Relaxed structures: Co(0001) on WO3(−101) (monoclinic tungsten trioxide structure)

The metal film is strained to fit the substrate, and the learned potential PET-MAD placed it. DFT then relaxed the substrate's upper half and the film's two nearest planes, with the rest of the film rigid.

The substrate's slab alone (96 O and 32 W atoms), relaxed in r2SCAN+rVV10:
128
Lattice="0 7.4324 0 -15.2388 0 0 0 0 34.6648" pbc="T T F"
O -11.168 0.102 5.5
O -3.549 0.102 5.5
O -10.736 3.643 5.501
O -3.116 3.643 5.501
W -11.04 0.087 7.182
W -3.421 0.087 7.182
W -10.818 3.783 7.18
W -3.199 3.783 7.18
O -10.7 5.615 7.352
O -3.081 5.615 7.352
O -11.15 1.896 7.521
O -3.531 1.896 7.521
O -9.256 0.184 7.977
O -1.636 0.184 7.977
O -9.154 3.516 8.002
O -1.534 3.516 8.002
O -12.568 3.947 8.006
O -4.948 3.947 8.006
O -12.684 7.19 8.013
O -5.064 7.19 8.013
O -13.097 1.789 9.605
O -5.478 1.789 9.605
O -14.658 3.962 9.605
O -7.039 3.962 9.605
O -14.818 7.053 9.626
O -7.199 7.053 9.626
O -9.336 5.498 9.701
O -1.716 5.498 9.701
W -12.655 3.512 9.832
W -5.035 3.512 9.832
W -9.236 7.284 9.821
W -1.616 7.284 9.821
W -8.735 3.585 9.886
W -1.115 3.585 9.886
W -13.09 7.227 9.907
W -5.47 7.227 9.907
O -10.971 0.192 10.033
O -3.351 0.192 10.033
O -8.686 1.796 10.076
O -1.067 1.796 10.076
O -10.899 3.38 10.058
O -3.28 3.38 10.058
O -12.616 5.517 10.191
O -4.997 5.517 10.191
O -13.131 0.277 11.705
O -5.512 0.277 11.705
O -13.153 3.433 11.713
O -5.533 3.433 11.713
O -8.776 3.978 11.703
O -1.157 3.978 11.703
O -8.792 7.16 11.707
O -1.172 7.16 11.707
O -10.873 0.377 13.228
O -3.254 0.377 13.228
O -10.969 3.509 13.229
O -3.35 3.509 13.229
O -12.62 5.64 13.18
O -5.001 5.64 13.18
O -8.666 1.931 13.272
O -1.046 1.931 13.272
W -8.751 0.159 13.502
W -1.131 0.159 13.502
W -13.065 3.93 13.497
W -5.446 3.93 13.497
W -12.588 0.213 13.574
W -4.968 0.213 13.574
W -9.283 3.876 13.569
W -1.663 3.876 13.569
O -14.787 4.099 13.809
O -7.166 4.099 13.814
O -9.372 5.646 13.782
O -1.754 5.65 13.781
O -14.679 7.218 13.815
O -7.06 7.218 13.811
O -13.046 1.926 13.855
O -5.428 1.922 13.856
O -4.899 3.974 15.349
O -9.237 0.274 15.375
O -1.62 0.293 15.376
O -9.226 3.432 15.377
O -1.615 3.449 15.375
O -12.537 3.984 15.359
O -12.494 7.188 15.359
O -4.891 7.166 15.361
O -8.675 5.611 16.905
O -1.084 5.551 16.893
O -14.69 0.238 17.036
O -7.057 0.292 17.041
O -12.406 1.828 16.992
O -4.805 1.885 16.988
O -14.627 3.405 17.04
O -6.994 3.471 17.047
W -9.226 0.117 17.229
W -5.294 0.166 17.216
W -1.145 3.539 17.25
W -12.464 3.614 17.183
W -8.727 3.844 17.205
W -4.871 3.889 17.21
W -12.956 7.315 17.244
W -1.571 7.255 17.177
O -10.77 4.02 17.438
O -13.061 5.533 17.356
O -5.401 5.591 17.374
O -3.303 7.093 17.446
O -1.599 1.822 17.479
O -9.237 1.884 17.483
O -3.137 4.05 17.456
O -10.919 7.128 17.47
O -12.973 0.213 19.09
O -5.335 0.182 19.091
O -5.247 3.497 19.065
O -12.874 3.552 19.063
O -8.687 3.925 19.081
O -1.059 3.974 19.079
O -8.771 7.177 19.065
O -1.164 7.224 19.067
O -7.25 1.815 19.571
O -14.865 1.926 19.56
O -6.796 5.534 19.658
O -14.422 5.646 19.7
W -14.753 0.115 19.892
W -6.935 3.632 19.876
W -14.543 3.815 19.886
W -7.095 7.362 19.886
O -14.866 0.12 21.575
O -6.827 3.603 21.558
O -14.455 3.692 21.566
O -7.208 7.411 21.568

The substrate's slab alone (96 O and 32 W atoms), relaxed in r2SCAN+rVV10:
128
Lattice="0 7.4324 0 -15.2388 0 0 0 0 34.6648" pbc="T T F"
O -11.168 0.102 5.5
O -3.549 0.102 5.5
O -10.736 3.643 5.501
O -3.116 3.643 5.501
W -11.04 0.087 7.182
W -3.421 0.087 7.182
W -10.818 3.783 7.18
W -3.199 3.783 7.18
O -10.7 5.615 7.352
O -3.081 5.615 7.352
O -11.15 1.896 7.521
O -3.531 1.896 7.521
O -9.256 0.184 7.977
O -1.636 0.184 7.977
O -9.154 3.516 8.002
O -1.534 3.516 8.002
O -12.568 3.947 8.006
O -4.948 3.947 8.006
O -12.684 7.19 8.013
O -5.064 7.19 8.013
O -13.097 1.789 9.605
O -5.478 1.789 9.605
O -14.658 3.962 9.605
O -7.039 3.962 9.605
O -14.818 7.053 9.626
O -7.199 7.053 9.626
O -9.336 5.498 9.701
O -1.716 5.498 9.701
W -12.655 3.512 9.832
W -5.035 3.512 9.832
W -9.236 7.284 9.821
W -1.616 7.284 9.821
W -8.735 3.585 9.886
W -1.115 3.585 9.886
W -13.09 7.227 9.907
W -5.47 7.227 9.907
O -10.971 0.192 10.033
O -3.351 0.192 10.033
O -8.686 1.796 10.076
O -1.067 1.796 10.076
O -10.899 3.38 10.058
O -3.28 3.38 10.058
O -12.616 5.517 10.191
O -4.997 5.517 10.191
O -13.131 0.277 11.705
O -5.512 0.277 11.705
O -13.153 3.433 11.713
O -5.533 3.433 11.713
O -8.776 3.978 11.703
O -1.157 3.978 11.703
O -8.792 7.16 11.707
O -1.172 7.16 11.707
O -10.873 0.377 13.228
O -3.254 0.377 13.228
O -10.969 3.509 13.229
O -3.35 3.509 13.229
O -12.62 5.64 13.18
O -5.001 5.64 13.18
O -8.666 1.931 13.272
O -1.046 1.931 13.272
W -8.751 0.159 13.502
W -1.131 0.159 13.502
W -13.065 3.93 13.497
W -5.446 3.93 13.497
W -12.588 0.213 13.574
W -4.968 0.213 13.574
W -9.283 3.876 13.569
W -1.663 3.876 13.569
O -14.786 4.099 13.807
O -7.166 4.099 13.807
O -9.372 5.649 13.765
O -1.753 5.649 13.765
O -14.676 7.221 13.807
O -7.056 7.221 13.807
O -13.043 1.924 13.858
O -5.424 1.924 13.858
O -9.24 0.246 15.372
O -1.62 0.246 15.372
O -9.231 3.458 15.368
O -1.612 3.458 15.368
O -12.537 3.981 15.368
O -4.917 3.981 15.368
O -12.506 7.159 15.361
O -4.887 7.159 15.361
O -13.049 1.796 16.89
O -5.43 1.796 16.89
O -9.356 5.508 17.011
O -1.736 5.508 17.011
O -14.75 7.08 17.025
O -7.13 7.08 17.025
O -14.683 3.912 17.051
O -7.063 3.912 17.051
W -12.565 3.501 17.169
W -4.946 3.501 17.169
W -12.994 7.218 17.242
W -5.374 7.218 17.242
W -9.295 7.295 17.193
W -1.676 7.295 17.193
W -8.798 3.563 17.253
W -1.179 3.563 17.253
O -8.69 1.778 17.365
O -1.07 1.778 17.365
O -10.835 3.321 17.441
O -3.216 3.321 17.441
O -10.99 0.252 17.462
O -3.371 0.252 17.462
O -12.542 5.501 17.462
O -4.923 5.501 17.462
O -13.075 0.223 19.069
O -5.455 0.223 19.069
O -12.967 3.477 19.061
O -5.348 3.477 19.061
O -8.783 3.893 19.1
O -1.164 3.893 19.1
O -8.876 7.236 19.074
O -1.257 7.236 19.074
O -14.505 5.61 19.554
O -6.886 5.61 19.554
O -14.943 1.896 19.709
O -7.324 1.896 19.709
W -14.825 0.066 19.891
W -7.206 0.066 19.891
W -14.617 3.8 19.889
W -6.997 3.8 19.889
O -14.495 3.81 21.57
O -6.876 3.81 21.57
O -14.902 7.368 21.571
O -7.282 7.368 21.571

The strained film alone (84 Co atoms), relaxed in r2SCAN+rVV10:
84
Lattice="0 7.4324 0 -15.2388 0 0 0 0 34.6648" pbc="T T F"
Co -1.655 0.098 23.919
Co -6.009 0.451 23.919
Co -10.363 0.805 23.919
Co -14.717 1.159 23.919
Co -3.832 1.513 23.919
Co -8.186 1.867 23.919
Co -12.54 2.221 23.919
Co -1.655 2.575 23.919
Co -6.009 2.929 23.919
Co -10.363 3.283 23.919
Co -14.717 3.637 23.919
Co -3.832 3.991 23.919
Co -8.186 4.345 23.92
Co -12.54 4.699 23.919
Co -1.655 5.052 23.919
Co -6.009 5.406 23.919
Co -10.363 5.76 23.919
Co -14.717 6.114 23.919
Co -3.832 6.468 23.919
Co -8.186 6.822 23.919
Co -12.54 7.176 23.919
Co -3.055 0.332 25.829
Co -7.409 0.686 25.829
Co -11.763 1.04 25.829
Co -0.878 1.394 25.829
Co -5.232 1.748 25.829
Co -9.586 2.102 25.829
Co -13.94 2.456 25.829
Co -3.055 2.81 25.829
Co -7.409 3.164 25.829
Co -11.763 3.518 25.829
Co -0.878 3.872 25.829
Co -5.232 4.226 25.829
Co -9.586 4.579 25.829
Co -13.94 4.933 25.829
Co -3.055 5.287 25.829
Co -7.409 5.641 25.829
Co -11.763 5.995 25.829
Co -0.878 6.349 25.829
Co -5.232 6.703 25.829
Co -9.586 7.057 25.829
Co -13.94 7.411 25.829
Co -1.683 0.026 27.852
Co -6.037 0.38 27.852
Co -10.391 0.733 27.852
Co -14.745 1.087 27.852
Co -3.86 1.441 27.852
Co -8.214 1.795 27.852
Co -12.568 2.149 27.852
Co -1.683 2.503 27.852
Co -6.037 2.857 27.852
Co -10.391 3.211 27.852
Co -14.745 3.565 27.852
Co -3.86 3.919 27.852
Co -8.214 4.273 27.852
Co -12.568 4.627 27.852
Co -1.683 4.981 27.852
Co -6.037 5.335 27.852
Co -10.391 5.688 27.852
Co -14.745 6.042 27.852
Co -3.86 6.396 27.852
Co -8.214 6.75 27.852
Co -12.568 7.104 27.852
Co -3.134 0.144 29.856
Co -7.488 0.498 29.856
Co -11.842 0.851 29.856
Co -0.957 1.205 29.856
Co -5.311 1.559 29.856
Co -9.665 1.913 29.856
Co -14.019 2.267 29.856
Co -3.134 2.621 29.856
Co -7.488 2.975 29.856
Co -11.842 3.329 29.856
Co -0.957 3.683 29.856
Co -5.311 4.037 29.856
Co -9.665 4.391 29.856
Co -14.019 4.745 29.856
Co -3.134 5.098 29.856
Co -7.488 5.452 29.856
Co -11.842 5.806 29.856
Co -0.957 6.16 29.856
Co -5.311 6.514 29.856
Co -9.665 6.868 29.856
Co -14.019 7.222 29.856
